Relaxed structures from a DFT study of the aqueous equilibrium [Ru(OH)4(H2O)2] ⇌ [Ru(OH)5(H2O)]⁻ + H⁺

They can include metastable forms and fragments. Learned potentials proposed many of the starting structures.

A dissolved species (8 H, 6 O and 1 Ru atoms, triplet), relaxed in B3LYP-D4 in a continuum of water:
15
pbc="F F F"
Ru 0.118 0.208 -0.112
O 0.337 -0.076 -2.013
O -0.14 0.717 1.973
O 1.314 -1.236 0.432
O -1.339 1.472 -0.393
O 1.551 1.497 -0.192
O -1.418 -1.324 0.093
H -0.274 -0.764 -2.323
H -1.044 -2.164 0.413
H -0.501 -0.002 2.52
H 1.848 1.581 -1.115
H -1.515 1.612 -1.338
H 0.684 0.994 2.41
H 2.247 -0.971 0.386
H -1.867 -1.543 -0.742

A dissolved species (8 H, 6 O and 1 Ru atoms, triplet), relaxed in B3LYP-D4 in a continuum of water:
15
pbc="F F F"
Ru 0.154 0.194 -0.159
O 0.371 0.185 -2.08
O -0.105 0.399 1.979
O 1.256 -1.382 0.165
O -1.242 1.552 -0.25
O 1.65 1.404 -0.034
O -1.461 -1.279 -0.297
H -0.28 -0.416 -2.478
H -2.246 -1.024 0.219
H -0.353 -0.423 2.436
H 1.984 1.586 -0.929
H -1.429 1.813 -1.166
H 0.692 0.723 2.434
H 2.204 -1.183 0.112
H -1.195 -2.149 0.048

A dissolved species (8 H, 6 O and 1 Ru atoms, triplet), relaxed in B3LYP-D4 in a continuum of water:
15
pbc="F F F"
Ru 0.085 -0.282 0.05
O 1.658 -0.855 1.016
O 0.354 1.775 0.751
O -1.052 -0.534 1.614
O 1.047 0.374 -1.514
O -0.083 -2.068 -0.657
O -1.774 0.208 -0.942
H 2.026 -0.105 1.512
H -0.448 2.136 1.167
H 0.57 2.388 0.027
H -0.547 -0.868 2.373
H 1.305 -0.345 -2.114
H 0.645 -2.612 -0.312
H -1.837 1.13 -1.246
H -1.949 -0.341 -1.726

A dissolved species (8 H, 6 O and 1 Ru atoms, triplet), relaxed in B3LYP-D4 in a continuum of water:
15
pbc="F F F"
Ru 0.221 0.223 -0.153
O 0.352 0.456 -2.064
O 0.076 0.151 2.037
O 1.456 -1.276 -0.013
O -1.286 1.446 0.007
O 1.62 1.534 0.052
O -1.268 -1.363 -0.41
H -0.288 -0.125 -2.506
H -2.128 -1.119 -0.026
H -0.837 0.265 2.353
H 1.878 1.856 -0.828
H -1.53 1.842 -0.845
H 0.363 -0.71 2.386
H 2.383 -0.988 -0.017
H -1.014 -2.193 0.029

A dissolved species (8 H, 6 O and 1 Ru atoms, triplet), relaxed in B3LYP-D4 in a continuum of water:
15
pbc="F F F"
Ru -0.043 0.209 -0.14
O -0.707 2.012 -0.353
O -0.825 0.296 1.875
O 1.651 0.913 0.529
O -1.74 -0.66 -0.55
O 0.556 0.015 -1.967
O 0.811 -1.747 0.213
H 2.305 0.204 0.643
H -0.274 -0.146 2.543
H 0.893 -2.282 -0.596
H 0.311 -2.295 0.842
H -0.595 2.337 -1.262
H -1.803 -0.888 -1.491
H 0.405 0.825 -2.482
H -0.946 1.207 2.195

A dissolved species (8 H, 6 O and 1 Ru atoms, triplet), relaxed in B3LYP-D4 in a continuum of water:
15
pbc="F F F"
Ru 0.138 -0.124 0.18
O 1.022 1.084 1.407
O -0.858 -1.607 -1.037
O -1.159 -0.657 1.535
O 1.468 -1.453 0.612
O 1.111 0.467 -1.406
O -1.322 1.356 -0.47
H 0.579 1.948 1.414
H -0.267 -2.313 -1.353
H -1.295 -1.253 -1.83
H -0.978 -0.232 2.389
H 2.074 -1.088 1.279
H 1.974 0.029 -1.486
H -1.099 1.713 -1.348
H -1.389 2.131 0.114

A dissolved species (8 H, 6 O and 1 Ru atoms, triplet), relaxed in B3LYP-D4 in a continuum of water:
15
pbc="F F F"
Ru -0.176 0.205 -0.129
O 1.235 -0.296 -1.379
O -0.055 -1.902 0.457
O -1.638 -0.173 -1.337
O -1.386 0.426 1.384
O -0.212 2.037 -0.731
O 1.344 0.772 1.3
H 1.384 0.384 -2.055
H 0.735 -2.336 0.089
H 0.006 -2.024 1.42
H -1.875 -1.113 -1.279
H -2.311 0.276 1.131
H -0.911 2.134 -1.399
H 1.984 0.069 1.506
H 1.875 1.538 1.022

A dissolved species (8 H, 6 O and 1 Ru atoms, triplet), relaxed in B3LYP-D4 in a continuum of water:
15
pbc="F F F"
Ru 0.017 0.224 -0.191
O -0.698 1.977 -0.556
O -0.671 0.441 1.849
O 1.728 0.809 0.541
O -1.661 -0.672 -0.619
O 0.724 0.178 -1.99
O 0.709 -1.823 0.17
H 2.394 0.926 -0.156
H -1.4 1.078 1.945
H 0.018 -2.399 0.539
H 1.441 -1.851 0.811
H -0.462 2.229 -1.465
H -2.316 -0.06 -0.992
H 1.165 -0.673 -2.143
H -0.987 -0.384 2.255

A dissolved species (6 H, 5 O and 1 Ru atoms, singlet), relaxed in B3LYP-D4 in a continuum of water:
12
pbc="F F F"
Ru -0.03 0.058 0.113
O 1.126 -0.938 1.416
O -0.737 0.962 1.566
O -0.839 -1.491 -0.503
O 1.462 0.726 -0.752
O -1.314 1.217 -1.209
H 1.564 -1.68 0.971
H -0.327 0.629 2.389
H -0.47 -2.278 -0.057
H 2.269 0.362 -0.335
H -1.889 0.662 -1.764
H -0.815 1.77 -1.835

A dissolved species (6 H, 5 O and 1 Ru atoms, singlet), relaxed in B3LYP-D4 in a continuum of water:
12
pbc="F F F"
Ru -0.008 0.017 0.002
O 1.283 0.341 1.284
O -1.36 -1.198 0.337
O -1.141 1.424 0.875
O 0.078 0.881 -1.638
O 1.218 -1.567 -0.855
H -0.406 1.729 -1.642
H -2.111 -0.717 0.741
H 2.044 -1.716 -0.362
H 0.975 1.079 1.849
H -1.339 2.154 0.267
H 0.768 -2.429 -0.86

A dissolved species (6 H, 5 O and 1 Ru atoms, singlet), relaxed in B3LYP-D4 in a continuum of water:
12
pbc="F F F"
Ru -0.094 0.121 0.073
O 1.17 0.33 1.407
O -1.486 -1.075 0.302
O -1.208 1.551 0.93
O 0.041 1.1 -1.498
O 1.108 -1.451 -0.824
H 0.57 0.61 -2.157
H -2.243 -0.592 0.691
H 1.942 -1.617 -0.351
H 0.884 1.063 1.99
H -1.34 2.27 0.292
H 0.655 -2.311 -0.855

A dissolved species (8 H, 6 O and 1 Ru atoms, singlet), relaxed in B3LYP-D4 in a continuum of water:
15
pbc="F F F"
Ru -0.332 -0.059 -0.323
O -1.847 -0.672 1.119
O 0.988 0.467 -1.747
O -1.614 -0.148 -1.658
O -0.472 1.732 0.298
O 0.418 -1.801 -0.295
O 1.179 0.03 1.41
H 1.951 -0.536 1.242
H 0.113 2.312 -0.223
H -1.567 -1.431 1.659
H 1.531 0.928 1.523
H -1.214 0.098 -2.514
H -2.056 0.03 1.759
H 1.757 0.878 -1.325
H 1.162 -1.827 -0.925

A dissolved species (8 H, 6 O and 1 Ru atoms, singlet), relaxed in B3LYP-D4 in a continuum of water:
15
pbc="F F F"
Ru -0.275 0.333 0.002
O -1.463 1.628 0.58
O -0.884 -1.243 0.882
O -1.511 -0.042 -1.54
O 0.858 1.264 -1.203
O 1.067 0.867 1.631
O 1.276 -1.26 -0.596
H -2.229 1.631 -0.029
H 1.82 0.258 1.714
H 0.857 -2.131 -0.694
H -0.367 -1.418 1.688
H 0.639 0.866 2.503
H 1.668 -1.057 -1.462
H -1.953 -0.888 -1.37
H 0.497 1.19 -2.105

A dissolved species with 12 outer waters (32 H, 18 O and 1 Ru atoms, triplet), relaxed in B3LYP-D4 in a continuum of water:
51
pbc="F F F"
Ru 0.008 0.851 0.44
O 0.033 0.971 -1.525
O -0.065 0.841 2.539
O 1.629 -0.275 0.522
O -1.689 1.808 0.501
O 1.08 2.466 0.577
O -1.035 -0.969 0.345
H -0.509 0.256 -1.917
H -1.754 -1.14 1.015
H -0.133 -0.065 2.975
H 1.385 2.821 -0.285
H -1.777 2.474 -0.202
H 0.704 1.329 2.932
H 2.382 0.227 0.874
H -1.369 -1.187 -0.563
O 2.093 2.394 3.028
H 1.911 3.206 3.524
H 1.861 2.601 2.083
O 1.396 -2.679 1.819
H 0.941 -3.27 1.175
H 1.508 -1.823 1.336
O 0.648 -3.055 -2.424
H 0.893 -3.583 -3.198
H 1.42 -2.445 -2.243
O 2.262 1.181 -2.951
H 2.012 1.167 -3.887
H 1.402 1.093 -2.447
O 1.886 3.798 -1.873
H 2.167 2.985 -2.343
H 0.927 3.859 -2.07
O -1.431 -1.343 -2.258
H -2.229 -1.572 -2.757
H -0.75 -2.034 -2.46
O -3.524 1.244 2.361
H -2.891 1.527 1.645
H -4.406 1.472 2.031
O -2.835 -1.352 2.266
H -3.211 -0.434 2.352
H -3.585 -1.945 2.106
O -0.368 -1.558 3.573
H -1.274 -1.676 3.216
H 0.225 -2.071 2.964
O 2.615 -1.372 -1.751
H 2.63 -0.58 -2.329
H 2.253 -1.012 -0.899
O 0.107 -4.323 -0.032
H -0.85 -4.237 0.096
H 0.281 -3.91 -0.911
O -0.922 3.417 -2.079
H -1.429 3.45 -2.903
H -0.622 2.473 -1.988

A dissolved species with 12 outer waters (32 H, 18 O and 1 Ru atoms, triplet), relaxed in B3LYP-D4 in a continuum of water:
51
pbc="F F F"
Ru -0.193 0.744 -0.087
O -0.089 0.493 -2.037
O -0.23 1.151 1.974
O 1.221 -0.584 0.212
O -1.793 1.899 -0.243
O 1.023 2.238 -0.226
O -1.555 -0.819 0.126
H -0.77 -0.13 -2.354
H -1.412 -1.518 0.822
H -0.922 0.661 2.507
H 1.055 2.581 -1.143
H -1.58 2.841 -0.149
H 0.65 1.039 2.442
H 2.112 -0.291 -0.069
H -1.892 -1.209 -0.721
O -1.181 -2.461 2.184
H -1.412 -3.401 2.145
H -0.209 -2.413 2.376
O 2.122 0.802 3.167
H 2.691 1.132 2.425
H 2.123 -0.173 3.084
O 2.153 -0.749 -2.959
H 1.374 -0.21 -2.664
H 1.92 -1.636 -2.616
O 0.628 2.863 -3.043
H 1.41 2.737 -3.6
H 0.3 1.948 -2.849
O -2.387 -1.227 -2.356
H -2.968 -0.424 -2.397
H -2.852 -1.941 -2.816
O -3.523 1.219 -2.211
H -2.906 1.524 -1.494
H -4.411 1.306 -1.833
O 1.46 -1.901 2.486
H 1.412 -1.439 1.598
H 2.104 -2.616 2.377
O 3.864 -0.136 -0.914
H 4.353 -0.95 -0.719
H 3.332 -0.339 -1.728
O 3.404 1.902 0.999
H 3.746 1.202 0.406
H 2.537 2.126 0.571
O -3.805 1.221 1.486
H -3.091 1.467 0.843
H -4.408 0.655 0.982
O -2.183 -0.083 3.29
H -2.87 0.278 2.678
H -2.018 -1.002 2.993
O 1.023 -2.833 -1.323
H 1.599 -3.489 -0.905
H 1.046 -2.051 -0.715

A dissolved species with 12 outer waters (30 H, 17 O and 1 Ru atoms, singlet), relaxed in B3LYP-D4 in a continuum of water:
48
pbc="F F F"
Ru 0.984 0.025 0.658
O 2.555 0.433 1.54
O -0.102 -1.308 1.338
O -0.019 1.512 1.657
O 0.588 0.804 -0.993
O 2.05 -1.539 -0.341
H -0.027 1.59 -0.97
H -0.816 -1.033 1.982
H 2.963 -1.219 -0.619
H 2.416 1.134 2.223
H -0.011 2.302 1.095
H 1.59 -1.732 -1.189
O -1.207 2.804 -1.207
H -2.035 2.383 -0.863
H -1.082 3.596 -0.661
O -2.526 1.6 2.361
H -2.659 2.384 2.915
H -1.542 1.584 2.118
O -3.387 1.469 -0.196
H -3.191 1.564 0.773
H -4.24 1.908 -0.334
O -1.339 -2.626 -0.821
H -0.887 -2.266 -0.027
H -0.787 -2.303 -1.564
O 1.686 2.204 3.563
H 0.933 2.036 2.924
H 1.911 3.14 3.448
O -2.12 -0.996 3.115
H -2.853 -1.521 2.713
H -2.397 -0.06 3
O -3.742 -1.299 -0.607
H -3.571 -0.338 -0.49
H -2.859 -1.716 -0.759
O -4.147 -2.396 1.851
H -4.085 -1.98 0.951
H -5.028 -2.162 2.181
O 4.361 -0.559 -1.165
H 4.779 -1.151 -1.831
H 3.96 0.183 -1.677
O 2.922 1.47 -2.382
H 2.068 1.245 -1.949
H 2.769 1.327 -3.328
O 0.461 -1.428 -2.607
H 0.429 -0.492 -2.307
H 0.722 -1.414 -3.539
O 5.57 -2.328 -2.94
H 4.929 -2.929 -3.351
H 6.014 -1.901 -3.69

A dissolved species with 12 outer waters (30 H, 17 O and 1 Ru atoms, singlet), relaxed in B3LYP-D4 in a continuum of water:
48
pbc="F F F"
Ru -0.175 0.989 -1.204
O 1.161 1.365 0.025
O -1.421 -0.349 -0.843
O -1.465 2.277 -0.298
O -0.223 1.905 -2.8
O 1.083 -0.43 -2.173
H -0.804 2.711 -2.79
H -2.204 0.031 -0.4
H 1.95 -0.622 -1.739
H 0.89 1.98 0.761
H -1.089 3.17 -0.275
H 0.664 -1.332 -2.295
O 2.083 0.611 3.702
H 1.576 0.155 4.391
H 2.111 -0.019 2.942
O -1.378 -0.764 3.291
H -1.597 0.118 2.898
H -0.644 -0.586 3.898
O -3.719 2.59 -1.651
H -2.912 2.431 -1.076
H -4.353 3.052 -1.083
O 3.385 -1.366 -1.002
H 4.239 -0.908 -1.042
H 3.065 -1.272 -0.068
O -1.945 1.679 2.203
H -1.824 1.891 1.223
H -2.753 2.132 2.484
O 0.233 -2.93 -2.577
H 1.14 -3.315 -2.537
H -0.255 -3.371 -1.843
O -0.355 -2.071 1.113
H -0.69 -1.482 0.402
H -0.756 -1.695 1.937
O 2.113 -0.841 1.339
H 1.298 -1.4 1.304
H 1.825 -0.02 0.871
O 2.889 -3.71 -2.364
H 3.157 -2.93 -1.822
H 3.057 -4.48 -1.8
O 0.666 2.65 2.405
H -0.278 2.397 2.498
H 1.155 1.971 2.927
O -1.078 -4.192 -0.451
H -0.615 -5.011 -0.217
H -0.837 -3.547 0.256
O -1.946 4.036 -3.166
H -2.702 3.649 -2.66
H -1.722 4.853 -2.695

A dissolved species (7 H, 6 O and 1 Ru atoms, charge -1, triplet), relaxed in B3LYP-D4 in a continuum of water:
14
pbc="F F F"
Ru -0.112 -0.226 -0.059
O 0.197 0.157 -1.991
O 1.541 -1.3 0.018
O -1.242 -1.728 -0.573
O -1.588 1.088 -0.062
O -0.439 -0.629 1.861
O 1.155 1.464 0.545
H 0.747 0.948 -2.097
H 1.958 -1.309 -0.858
H -1.295 -1.747 -1.542
H -2.031 1.07 0.801
H -0.99 -1.424 1.939
H 0.615 2.274 0.563
H 1.483 1.36 1.455

A dissolved species (7 H, 6 O and 1 Ru atoms, charge -1, triplet), relaxed in B3LYP-D4 in a continuum of water:
14
pbc="F F F"
Ru -0.122 -0.145 0.165
O -1.727 0.998 -0.139
O 0.932 0.728 -1.549
O -0.841 -1.451 -1.129
O 1.467 -1.297 0.485
O 0.718 1.284 1.241
O -1.03 -0.948 1.691
H 1.75 0.242 -1.748
H 0.089 2.014 1.35
H -0.268 -2.234 -1.145
H -1.902 -0.528 1.776
H 1.221 1.634 -1.341
H -1.606 1.553 -0.925
H 1.319 -1.851 1.268

A dissolved species (7 H, 6 O and 1 Ru atoms, charge -1, triplet), relaxed in B3LYP-D4 in a continuum of water:
14
pbc="F F F"
Ru -0.368 -0.129 -0.052
O 0.287 -0.939 -1.729
O -0.279 1.695 -0.865
O -0.585 -1.947 0.722
O -0.7 0.654 1.728
O -2.245 -0.166 -0.57
O 1.757 -0.078 0.523
H 0.395 -0.246 -2.399
H 0.619 2.051 -0.783
H 0.252 -2.25 1.107
H -0.776 1.618 1.645
H -2.62 -1.011 -0.273
H 2.333 0.127 -0.233
H 1.931 0.619 1.179

A dissolved species (7 H, 6 O and 1 Ru atoms, charge -1, triplet), relaxed in B3LYP-D4 in a continuum of water:
14
pbc="F F F"
Ru 0.194 0.195 0.258
O 1.24 1.148 1.596
O -0.992 -0.884 -1.25
O -1.335 1.441 0.32
O 1.077 1.297 -1.146
O -0.616 -0.844 1.756
O 1.54 -1.22 -0.039
H 1.808 1.786 1.132
H -1.939 -0.897 -1.031
H -0.725 -1.818 -1.299
H -1.194 2.156 -0.32
H 0.756 1.04 -2.024
H -1.25 -1.49 1.41
H 1.434 -1.909 0.636

A dissolved species (7 H, 6 O and 1 Ru atoms, charge -1, triplet), relaxed in B3LYP-D4 in a continuum of water:
14
pbc="F F F"
Ru -0.153 0.045 0.014
O -1.442 -1.42 -0.374
O 1.268 -0.985 -1.282
O -0.769 0.981 -1.611
O 0.57 -1.032 1.504
O 1.229 1.446 0.33
O -1.368 1.037 1.176
H 0.874 2.12 0.93
H 1.156 -1.95 -1.271
H 1.264 -0.527 1.956
H -0.318 1.836 -1.68
H 2.193 -0.829 -1.024
H -2.284 -1.3 0.092
H -2.221 0.578 1.239

A dissolved species (7 H, 6 O and 1 Ru atoms, charge -1, triplet), relaxed in B3LYP-D4 in a continuum of water:
14
pbc="F F F"
Ru -0.331 -0.022 0.211
O -2.196 0.189 0.731
O -0.785 0.969 -1.464
O -0.006 -0.996 1.914
O -0.608 -1.749 -0.703
O 0.275 1.649 1.067
O 1.775 -0.259 -0.389
H -2.315 -0.235 1.596
H 0.003 1.054 -2.023
H 0.924 -1.264 1.974
H -0.9 -1.586 -1.614
H 0.106 2.395 0.471
H 2.207 0.598 -0.543
H 1.852 -0.744 -1.228

A dissolved species (5 H, 5 O and 1 Ru atoms, charge -1, triplet), relaxed in B3LYP-D4 in a continuum of water:
11
pbc="F F F"
Ru 0.068 0.104 -0.22
O 0.518 -1.479 -1.275
O -0.319 1.985 0.148
O 2.008 0.475 0.016
O -1.869 -0.274 -0.433
O 0.05 -0.617 1.551
H -1.279 2.12 0.206
H -0.287 -1.981 -1.486
H 0.957 -0.542 1.897
H 2.391 0.867 -0.784
H -2.236 -0.658 0.38

A dissolved species (5 H, 5 O and 1 Ru atoms, charge -1, triplet), relaxed in B3LYP-D4 in a continuum of water:
11
pbc="F F F"
Ru 0.09 -0.082 0.335
O -1.188 -1.078 -0.792
O 0.768 -1.824 0.965
O 1.071 0.762 1.82
O -1.013 1.562 0.255
O 1.32 0.336 -1.042
H -1.678 1.52 -0.45
H -1.703 -0.504 -1.382
H 0.421 -2.54 0.408
H 0.919 0.119 -1.902
H 0.993 1.729 1.785

A dissolved species (5 H, 5 O and 1 Ru atoms, charge -1, triplet), relaxed in B3LYP-D4 in a continuum of water:
11
pbc="F F F"
Ru 0.262 -0.005 0.007
O 0.447 -0.933 -1.704
O -0.394 1.7 -0.554
O 2.114 0.693 -0.186
O -1.64 -0.572 0.154
O 0.385 0.247 1.941
H -1.367 1.644 -0.557
H -0.393 -1.349 -1.955
H -0.469 0.059 2.364
H 2.765 0.012 0.046
H -1.71 -1.495 0.444

A dissolved species (7 H, 6 O and 1 Ru atoms, charge -1, triplet), relaxed in B3LYP-D4 in a continuum of water:
14
pbc="F F F"
Ru -0.048 -0.103 0.1
O -1.833 -0.681 -0.511
O 0.754 -1.656 -0.849
O -0.119 -1.172 1.73
O -0.841 1.518 0.944
O 1.748 0.621 0.489
O 0.053 1.043 -1.768
H -2.497 -0.045 -0.201
H 0.828 -2.407 -0.239
H -0.456 -0.64 2.469
H -1.059 1.372 1.878
H 2.42 -0.017 0.204
H 0.277 0.473 -2.524
H 0.775 1.693 -1.721

A dissolved species (5 H, 5 O and 1 Ru atoms, charge -1, singlet), relaxed in B3LYP-D4 in a continuum of water:
11
pbc="F F F"
Ru 0.058 0.017 -0.125
O 1.158 0.206 1.359
O -1.536 0.966 -0.214
O 1.128 1.544 -1.03
O -1.001 -1.54 0.731
O 0.527 -1.16 -1.479
H 1.781 0.933 1.156
H -2.223 0.425 0.225
H 0.599 2.355 -1.005
H -0.659 -1.71 1.621
H 0.167 -2.038 -1.24

A dissolved species (7 H, 6 O and 1 Ru atoms, charge -1, singlet), relaxed in B3LYP-D4 in a continuum of water:
14
pbc="F F F"
Ru -0.131 -0.113 -0.472
O 0.374 0.939 -2.134
O -0.778 -1.357 1.06
O -1.049 -1.319 -1.62
O -1.515 1.057 0.141
O 1.027 1.449 0.694
O 1.563 -0.962 -0.203
H 0.909 1.706 -1.883
H -0.452 -1.026 1.909
H -1.45 -2.024 -1.081
H -2.104 0.539 0.718
H 0.452 1.861 1.36
H 1.744 1.018 1.19
H 1.408 -1.769 0.32

A dissolved species (7 H, 6 O and 1 Ru atoms, charge -1, singlet), relaxed in B3LYP-D4 in a continuum of water:
14
pbc="F F F"
Ru -0.178 -0.275 -0.366
O 0.258 0.71 -2.134
O -0.655 -1.389 1.318
O -1.111 -1.547 -1.355
O -1.524 0.983 0.129
O 1.014 1.384 0.722
O 1.57 -1.015 -0.186
H 0.876 1.43 -1.943
H -1.324 -0.907 1.825
H -1.474 -2.197 -0.722
H -1.428 1.784 -0.416
H 0.559 1.678 1.529
H 1.848 0.988 1.024
H 1.568 -1.626 0.573

A dissolved species (5 H, 5 O and 1 Ru atoms, charge -1, singlet), relaxed in B3LYP-D4 in a continuum of water:
11
pbc="F F F"
Ru -0.132 -0.056 -0.015
O 0.95 -1.547 -0.24
O -1.29 -0.521 -1.669
O 0.968 0.389 1.679
O -1.631 -0.14 1.076
O 0.325 1.545 -0.837
H 1.638 -1.515 0.455
H -0.768 -1.064 -2.277
H 1.409 1.243 1.56
H -1.35 0.114 1.978
H -0.117 1.552 -1.71

A dissolved species (5 H, 5 O and 1 Ru atoms, charge -1, singlet), relaxed in B3LYP-D4 in a continuum of water:
11
pbc="F F F"
Ru 0.216 -0.139 0.158
O -1.72 0.175 -0.505
O 2.099 -0.587 0.889
O -0.371 0.554 1.777
O -0.03 -1.941 -0.22
O 0.937 1.013 -1.116
H -1.734 0.504 -1.416
H 2.578 0.234 1.07
H -1.303 0.83 1.669
H -0.918 -2.039 -0.618
H 0.246 1.396 -1.687

A dissolved species (7 H, 6 O and 1 Ru atoms, charge -1, singlet), relaxed in B3LYP-D4 in a continuum of water:
14
pbc="F F F"
Ru -0.465 -0.107 0.124
O 0.145 -1.378 -1.162
O -1.698 0.847 -1.239
O -1.974 -0.916 0.855
O 0.638 -1.095 1.577
O -0.204 1.448 1.193
O 1.314 0.964 -0.897
H -0.091 -1.066 -2.054
H -1.17 1.486 -1.738
H -1.67 -1.494 1.583
H 1.15 -1.798 1.15
H 0.298 1.19 1.987
H 1.707 1.589 -0.265
H 2.019 0.331 -1.113

A dissolved species with 12 outer waters (31 H, 18 O and 1 Ru atoms, charge -1, triplet), relaxed in B3LYP-D4 in a continuum of water:
50
pbc="F F F"
Ru 0.097 0.172 0.107
O 1.427 0.947 1.3
O -1.413 -0.694 -1.159
O -1.266 1.522 0.604
O 0.714 1.309 -1.407
O -0.513 -1.009 1.612
O 1.344 -1.242 -0.524
H 1.793 1.789 0.963
H -2.317 -0.44 -0.835
H -1.395 -1.687 -1.219
H -1.021 2.406 0.268
H 0.404 0.958 -2.271
H -0.153 -0.688 2.458
H 1.217 -2.064 -0.018
O 0.055 -3.496 0.965
H -0.206 -2.608 1.347
H -0.003 -4.138 1.687
O -3.101 -1.116 2.275
H -2.141 -1.166 2.006
H -3.354 -2.013 2.538
O 3.36 1.783 -1.618
H 2.382 1.604 -1.605
H 3.733 0.959 -1.23
O -2.152 1.514 3.165
H -2.621 0.66 3.169
H -1.829 1.581 2.228
O 0.512 0.794 3.848
H -0.418 1.09 3.738
H 0.916 0.949 2.957
O 0.078 3.754 -0.676
H -0.231 4.338 -1.384
H 0.318 2.886 -1.116
O 2.645 3.493 0.468
H 1.788 3.787 0.093
H 3.048 2.969 -0.263
O -1.254 -3.371 -1.389
H -2.099 -3.846 -1.403
H -0.834 -3.58 -0.515
O 0.85 -2.196 -2.994
H 1.108 -1.812 -2.113
H 0.08 -2.746 -2.755
O 3.981 -0.713 -0.497
H 3.007 -0.92 -0.468
H 4.244 -0.628 0.432
O -3.635 0.356 -0.02
H -2.909 0.985 0.219
H -3.67 -0.23 0.77
O 0.057 0.243 -3.97
H -0.906 0.237 -4.076
H 0.285 -0.68 -3.691

A dissolved species with 12 outer waters (31 H, 18 O and 1 Ru atoms, charge -1, triplet), relaxed in B3LYP-D4 in a continuum of water:
50
pbc="F F F"
Ru -0.263 0.276 -0.432
O 0.399 1.579 0.86
O -1.049 -1.088 -1.868
O -2.157 0.877 -0.22
O 0.03 1.567 -1.93
O -0.578 -1.048 1.031
O 1.546 -0.483 -0.712
H 0.791 2.348 0.393
H -1.969 -1.35 -1.609
H -0.545 -1.943 -2.024
H -2.392 1.564 -0.876
H 0.448 1.135 -2.708
H -1.239 -0.707 1.664
H 1.794 -1.04 0.042
O 1.347 3.627 -0.9
H 0.909 2.901 -1.427
H 2.297 3.508 -1.048
O 2.355 0.741 2.589
H 1.681 1.059 1.937
H 2.178 -0.227 2.634
O 1.511 -1.895 2.529
H 1.16 -2.221 3.371
H 0.713 -1.601 2.011
O 1.15 0.352 -4.235
H 1.666 -0.401 -3.859
H 1.81 0.924 -4.653
O -0.896 2.366 3.127
H -0.437 2.121 2.285
H -0.243 2.14 3.826
O 2.344 -1.719 -2.864
H 2.107 -1.226 -2.017
H 3.307 -1.825 -2.854
O -2.758 0.429 2.394
H -2.164 1.087 2.823
H -2.695 0.673 1.439
O -2.265 2.84 -2.353
H -1.369 2.4 -2.318
H -2.704 2.454 -3.124
O -3.576 -1.294 -0.891
H -3.618 -1.898 -0.134
H -3.202 -0.447 -0.526
O 0.21 -3.384 -2.228
H 0.163 -3.598 -1.265
H 1.107 -3.027 -2.403
O -0.428 -3.666 0.413
H -0.538 -2.705 0.651
H 0.202 -4.008 1.064
O 1.196 1.657 4.88
H 1.677 1.292 4.091
H 0.986 0.883 5.424

A dissolved species with 12 outer waters (31 H, 18 O and 1 Ru atoms, charge -1, triplet), relaxed in B3LYP-D4 in a continuum of water:
50
pbc="F F F"
Ru 0.331 0.556 -0.861
O 1.518 1.566 0.327
O -0.984 -0.596 -2.125
O -1.193 1.802 -0.559
O 0.936 1.65 -2.424
O -0.249 -0.497 0.73
O 1.707 -0.773 -1.291
H 2.086 2.153 -0.205
H -1.922 -0.382 -1.898
H -0.884 -1.571 -1.906
H -1.122 2.587 -1.141
H 0.677 1.224 -3.257
H -0.873 -1.189 0.46
H 1.787 -1.43 -0.575
O -1.607 0.343 2.891
H -1.748 1.292 2.676
H -1.013 0.044 2.153
O -3.578 -1.049 1.461
H -2.968 -0.531 2.038
H -3.565 -0.568 0.603
O -0.759 -3.158 -1.453
H -1.214 -3.22 -0.569
H 0.179 -3.314 -1.262
O -1.767 2.918 1.828
H -2.661 3.277 1.725
H -1.548 2.519 0.942
O 1.753 -2.049 1.517
H 0.981 -1.471 1.261
H 2.411 -1.384 1.817
O 4.271 0.062 -1.472
H 3.328 -0.249 -1.4
H 4.649 -0.096 -0.594
O 3.168 0.303 2.038
H 2.571 0.773 1.39
H 4.058 0.395 1.669
O -3.318 0.297 -0.985
H -4.05 0.737 -1.443
H -2.642 1.007 -0.786
O -0.091 -3.493 2.937
H 0.194 -4.409 3.071
H 0.685 -3.036 2.529
O -2.03 -3.287 0.933
H -2.6 -2.508 1.146
H -1.376 -3.354 1.668
O -0.43 3.953 -2.284
H 0.155 3.167 -2.455
H -0.964 4.047 -3.087
O 3.369 2.699 -1.866
H 2.496 2.385 -2.208
H 3.843 1.854 -1.702

A dissolved species with 12 outer waters (31 H, 18 O and 1 Ru atoms, charge -1, triplet), relaxed in B3LYP-D4 in a continuum of water:
50
pbc="F F F"
Ru -0.127 0.301 -0.149
O 0.789 1.306 1.273
O -1.169 -0.817 -1.653
O -1.727 1.425 -0.047
O 0.669 1.532 -1.525
O -0.897 -0.94 1.195
O 1.434 -0.912 -0.415
H 1.432 1.926 0.881
H -2.116 -0.979 -1.37
H -0.788 -1.728 -1.806
H -1.652 2.227 -0.601
H 0.738 1.083 -2.39
H -1.242 -0.485 1.989
H 1.411 -1.656 0.217
O 2.338 -0.231 2.917
H 2.014 -1.134 2.733
H 1.742 0.338 2.365
O -0.158 -3.252 -2.195
H -0.615 -3.628 -2.963
H 0.712 -2.938 -2.538
O -2.272 0.277 3.424
H -1.735 1.111 3.434
H -2.181 -0.11 4.307
O -0.908 3.651 -1.708
H -1.324 3.647 -2.583
H -0.242 2.905 -1.735
O 2.887 2.601 -0.404
H 2.134 2.25 -0.945
H 3.358 1.788 -0.117
O -3.93 0.564 1.125
H -3.141 0.983 0.68
H -3.574 0.332 2.006
O 3.836 0.052 0.422
H 2.999 -0.295 0.017
H 3.619 0.008 1.375
O 2.079 -1.809 -2.793
H 3.021 -2.024 -2.862
H 1.931 -1.439 -1.87
O -0.744 2.492 3.098
H -0.147 2.085 2.407
H -0.16 2.724 3.834
O -3.688 -1.297 -0.867
H -3.728 -2.204 -0.528
H -3.841 -0.718 -0.075
O 1.03 -2.578 1.904
H 0.199 -2.051 1.709
H 0.75 -3.495 2.037
O 0.353 -0.001 -4.013
H 1.043 -0.643 -3.734
H -0.413 -0.247 -3.462
